Relaxed structures: ZrCoSi3

Films of ZrCoSi3 with (100) faces were cut to different thicknesses. Each has the bulk's composition, and bare surfaces. Indices refer to the conventional cell of the ordered crystal (Cmmm). The in-plane lattice was held at the bulk's, and all atoms relaxed.

The (100) surface of ZrCoSi3 (Cmmm), 3.8 Å film, spin-polarized, relaxed in r2SCAN:
20
Lattice="20.4389 0 0 0 3.7887 0 0 0 14.9106" pbc="T T F"
Co 2.587 1.894 5.888
Co 17.852 1.894 5.888
Si 1.195 0 6.076
Si 19.244 0 6.076
Si 4.891 1.894 6.28
Si 15.548 1.894 6.28
Zr 6.787 0 7.123
Zr 13.652 0 7.123
Si 9.003 1.894 7.137
Si 11.436 1.894 7.137
Zr 3.432 0 7.788
Zr 17.006 0 7.788
Si 1.216 1.894 7.774
Si 19.223 1.894 7.774
Si 5.328 1.894 8.631
Si 15.111 1.894 8.631
Si 9.024 0 8.835
Si 11.415 0 8.835
Co 7.633 1.894 9.022
Co 12.806 1.894 9.022

The (100) surface of ZrCoSi3 (Cmmm), 3.8 Å film, spin-polarized, relaxed in PBEsol:
20
Lattice="20.4087 0 0 0 3.7612 0 0 0 14.9106" pbc="T T F"
Co 2.535 1.881 6.086
Co 17.874 1.881 6.086
Si 1.196 0 6.165
Si 19.213 0 6.165
Si 4.828 1.881 6.295
Si 15.58 1.881 6.295
Si 8.989 1.881 6.985
Si 11.42 1.881 6.985
Zr 6.769 0 7.094
Zr 13.64 0 7.094
Zr 3.436 0 7.816
Zr 16.973 0 7.816
Si 1.215 1.881 7.925
Si 19.193 1.881 7.925
Si 5.376 1.881 8.616
Si 15.033 1.881 8.616
Si 9.009 0 8.746
Si 11.4 0 8.746
Co 7.669 1.881 8.824
Co 12.739 1.881 8.824

The (100) surface of ZrCoSi3 (Cmmm), 5.7 Å film, relaxed in r2SCAN:
30
Lattice="20.4389 0 0 0 3.7887 0 0 0 16.8213" pbc="T T F"
Si 4.644 1.894 6.375
Si 9.004 1.894 6.407
Si 11.435 1.894 6.407
Si 15.795 1.894 6.375
Si 1.228 0 6.489
Si 19.211 0 6.489
Zr 6.819 0 6.644
Zr 13.62 0 6.644
Co 2.383 1.894 6.61
Co 18.056 1.894 6.61
Zr 3.659 0 8.411
Si 9.074 0 8.411
Si 11.365 0 8.411
Zr 16.78 0 8.411
Si 1.17 1.894 8.411
Si 5.774 1.894 8.411
Co 7.927 1.894 8.411
Co 12.512 1.894 8.411
Si 14.665 1.894 8.411
Si 19.269 1.894 8.411
Zr 6.819 0 10.177
Zr 13.62 0 10.177
Co 2.383 1.894 10.211
Co 18.056 1.894 10.211
Si 1.228 0 10.333
Si 19.211 0 10.333
Si 4.644 1.894 10.446
Si 9.004 1.894 10.414
Si 11.435 1.894 10.414
Si 15.795 1.894 10.446

The (100) surface of ZrCoSi3 (Cmmm), 5.7 Å film, relaxed in PBEsol:
30
Lattice="20.4087 0 0 0 3.7612 0 0 0 16.8213" pbc="T T F"
Si 4.647 1.881 6.373
Si 8.986 1.881 6.418
Si 11.423 1.881 6.418
Si 15.762 1.881 6.373
Si 1.225 0 6.521
Si 19.184 0 6.521
Co 2.398 1.881 6.615
Co 18.01 1.881 6.615
Zr 6.802 0 6.659
Zr 13.607 0 6.659
Zr 3.649 0 8.411
Si 9.059 0 8.411
Si 11.349 0 8.411
Zr 16.76 0 8.411
Si 1.169 1.881 8.411
Si 5.759 1.881 8.411
Co 7.912 1.881 8.411
Co 12.497 1.881 8.411
Si 14.65 1.881 8.411
Si 19.239 1.881 8.411
Zr 6.802 0 10.163
Zr 13.607 0 10.163
Co 2.398 1.881 10.206
Co 18.01 1.881 10.206
Si 1.225 0 10.301
Si 19.184 0 10.301
Si 4.647 1.881 10.449
Si 8.986 1.881 10.403
Si 11.423 1.881 10.403
Si 15.762 1.881 10.449

The (100) surface of ZrCoSi3 (Cmmm), 7.6 Å film, relaxed in r2SCAN:
40
Lattice="20.4389 0 0 0 3.7887 0 0 0 18.7319" pbc="T T F"
Si 1.226 0 6.334
Si 19.213 0 6.334
Co 2.416 1.894 6.385
Si 4.702 1.894 6.39
Si 15.737 1.894 6.39
Co 18.023 1.894 6.385
Si 8.992 1.894 6.597
Si 11.447 1.894 6.597
Zr 6.845 0 6.728
Zr 13.594 0 6.728
Si 1.18 1.894 8.184
Si 19.259 1.894 8.184
Zr 3.595 0 8.271
Zr 16.844 0 8.271
Si 9.053 0 8.426
Si 11.386 0 8.426
Si 5.805 1.894 8.446
Si 14.634 1.894 8.446
Co 7.946 1.894 8.662
Co 12.493 1.894 8.662
Co 2.274 1.894 10.069
Co 18.165 1.894 10.069
Si 1.167 0 10.306
Si 19.272 0 10.306
Si 4.415 1.894 10.286
Si 16.024 1.894 10.286
Zr 6.625 0 10.461
Zr 13.814 0 10.461
Si 9.04 1.894 10.548
Si 11.399 1.894 10.548
Zr 3.374 0 12.004
Zr 17.065 0 12.004
Si 1.227 1.894 12.134
Si 19.212 1.894 12.134
Si 5.517 1.894 12.342
Co 7.803 1.894 12.347
Co 12.635 1.894 12.347
Si 14.922 1.894 12.342
Si 8.993 0 12.398
Si 11.446 0 12.398

The (100) surface of ZrCoSi3 (Cmmm), 7.6 Å film, relaxed in PBEsol:
40
Lattice="20.4087 0 0 0 3.7612 0 0 0 18.7319" pbc="T T F"
Si 1.227 0 6.365
Si 19.182 0 6.365
Co 2.428 1.881 6.4
Si 4.702 1.881 6.384
Si 15.707 1.881 6.384
Co 17.98 1.881 6.4
Si 8.977 1.881 6.605
Si 11.431 1.881 6.605
Zr 6.835 0 6.748
Zr 13.574 0 6.748
Si 1.181 1.881 8.199
Si 19.228 1.881 8.199
Zr 3.59 0 8.275
Zr 16.819 0 8.275
Si 5.787 1.881 8.445
Si 14.622 1.881 8.445
Si 9.04 0 8.45
Si 11.369 0 8.45
Co 7.923 1.881 8.656
Co 12.486 1.881 8.656
Co 2.281 1.881 10.076
Co 18.127 1.881 10.076
Si 1.164 0 10.282
Si 19.244 0 10.282
Si 4.417 1.881 10.287
Si 15.991 1.881 10.287
Zr 6.614 0 10.456
Zr 13.794 0 10.456
Si 9.024 1.881 10.533
Si 11.385 1.881 10.533
Zr 3.369 0 11.984
Zr 17.039 0 11.984
Si 1.227 1.881 12.127
Si 19.182 1.881 12.127
Si 5.502 1.881 12.348
Co 7.776 1.881 12.331
Co 12.633 1.881 12.331
Si 14.906 1.881 12.348
Si 8.977 0 12.367
Si 11.431 0 12.367
